Relaxed surfaces of ZnAlON (Pmc21)

Miller indices refer to the conventional cell with roughly a = 3.2 Å, b = 5.5 Å, c = 5.1 Å. A slab's termination, or an adsorbate's site, needn't be the most stable one. Unless it was free, the lattice is the bulk crystal's, which may come from another functional.

A (110) slab (8 Al, 8 N, 8 O and 8 Zn atoms), relaxed in r2SCAN:
32
Lattice="5.0848 0 0 0 6.3485 0 0 0 23.1746" pbc="T T F"
N 3.126 5.393 6.855
O 3.295 2.471 7.082
Zn 4.911 5.668 7.222
Zn 2.464 0.672 7.473
Al 4.956 2.4 7.469
O 0.784 3.845 7.764
Al 2.602 3.977 7.81
N 0.619 0.892 8.038
N 3.17 3.838 9.611
Al 0.133 0.783 9.845
O 3.429 0.921 9.914
Zn 0.01 4.048 9.906
Zn 2.626 5.51 10.516
O 0.857 2.272 10.597
Al 2.681 2.385 10.632
N 0.675 5.644 10.766
N 3.217 2.377 12.409
Al 0.139 5.636 12.543
O 3.399 5.75 12.577
Zn 0.084 2.512 12.658
O 0.886 0.752 13.26
Al 2.676 0.89 13.329
Zn 2.552 3.973 13.269
N 0.628 4.184 13.564
N 3.161 0.781 15.137
Al 0.059 4.045 15.364
O 3.327 4.177 15.411
Zn 5.007 1.001 15.702
Al 2.414 5.621 15.705
Zn 2.369 2.353 15.953
O 0.753 5.55 16.092
N 0.583 2.628 16.32

A (010) slab (6 Al, 6 N, 6 O and 6 Zn atoms), relaxed in r2SCAN:
24
Lattice="3.1455 0 0 0 5.0848 0 0 0 28.8247" pbc="T T F"
N 0 0.579 7.181
Zn 0 2.432 7.279
Al 1.573 0.099 7.919
O 1.573 3.347 8.14
O 1.573 0.796 9.67
Al 1.573 2.607 9.853
N 0 3.145 10.619
Zn 0 0.029 10.802
Zn 0 2.558 12.501
N 0 0.598 12.696
Al 1.573 0.081 13.496
O 1.573 3.343 13.649
O 1.573 0.801 15.175
Al 1.573 2.624 15.329
N 0 3.14 16.129
Zn 0 0.015 16.324
Zn 0 2.572 18.023
N 0 0.603 18.206
Al 1.573 0.064 18.972
O 1.573 3.338 19.154
O 1.573 0.804 20.685
Al 1.573 2.642 20.906
Zn 0 4.974 21.546
N 0 3.122 21.644

A (012) slab (10 Al, 10 N, 10 O and 10 Zn atoms), relaxed in r2SCAN with the first 13 atoms held:
40
Lattice="3.1455 0 0 0 12.1446 0 0 0 24.908" pbc="T T F"
Al 1.573 10.495 10.875
N 0 11.44 11.012
Al 1.573 2.772 11.636
O 1.573 4.596 11.588
Zn 0 7.892 12.003
O 1.573 9.274 12.23
N 0 2.262 12.443
Zn 0 0.313 12.697
Al 1.573 5.487 13.184
N 0 6.433 13.32
Al 1.573 9.909 13.945
O 1.573 11.733 13.896
Zn 0 2.884 14.312
O 1.573 2.457 7.028
Al 1.573 0.81 7.251
O 1.573 7.142 7.636
N 0 0.012 7.689
Zn 0 6.022 7.707
Al 1.573 3.441 8.449
Zn 0 10.416 8.378
N 0 4.369 8.695
O 1.573 9.612 9.238
Al 1.573 7.752 9.304
Zn 0 0.853 9.801
O 1.573 2.146 9.875
N 0 7.298 10.119
Zn 0 5.325 10.451
O 1.573 4.237 14.511
N 0 9.392 14.699
Zn 0 7.489 15.005
Al 1.573 0.357 15.578
N 0 1.366 15.616
O 1.573 6.709 16.12
Al 1.573 4.925 16.312
O 1.573 11.241 16.736
Zn 0 10.101 16.766
Zn 0 2.631 16.974
N 0 4.435 17.083
Al 1.573 7.803 17.566
N 0 8.484 17.885

A (120) slab (10 Al, 10 N, 10 O and 10 Zn atoms), relaxed in r2SCAN:
40
Lattice="5.0848 0 0 0 8.3658 0 0 0 23.6003" pbc="T T F"
O 3.354 7.186 7.06
Al 5.047 6.982 7.297
N 0.598 5.345 7.397
Zn 2.464 5.481 7.443
N 3.18 1.701 7.817
O 0.826 8.283 8.066
Al 2.642 0.048 8.224
Zn 4.988 1.851 8.183
Al 0.092 4.715 9.046
O 3.358 4.868 9.142
Zn 2.533 2.86 9.154
N 0.639 3.044 9.516
N 3.122 7.672 9.901
Zn 5.059 7.799 10.197
O 0.792 5.87 10.309
Al 2.617 5.971 10.407
Al 0.09 2.4 11.148
O 3.363 2.488 11.229
Zn 2.571 0.583 11.315
N 0.612 0.671 11.554
N 3.155 5.329 12.046
Zn 0.028 5.418 12.285
O 0.82 3.512 12.371
Al 2.632 3.6 12.452
Al 0.075 0.029 13.193
O 3.334 0.13 13.291
Zn 2.517 6.567 13.404
N 0.58 6.694 13.7
N 3.181 2.956 14.084
Zn 5.075 3.14 14.446
O 0.815 1.132 14.458
Al 2.635 1.286 14.554
Zn 2.446 4.149 15.417
Al 0.1 5.952 15.377
O 3.368 6.083 15.535
N 0.638 4.299 15.783
Zn 5.006 0.52 16.157
N 3.141 0.655 16.203
Al 2.505 7.384 16.303
O 0.812 7.181 16.54
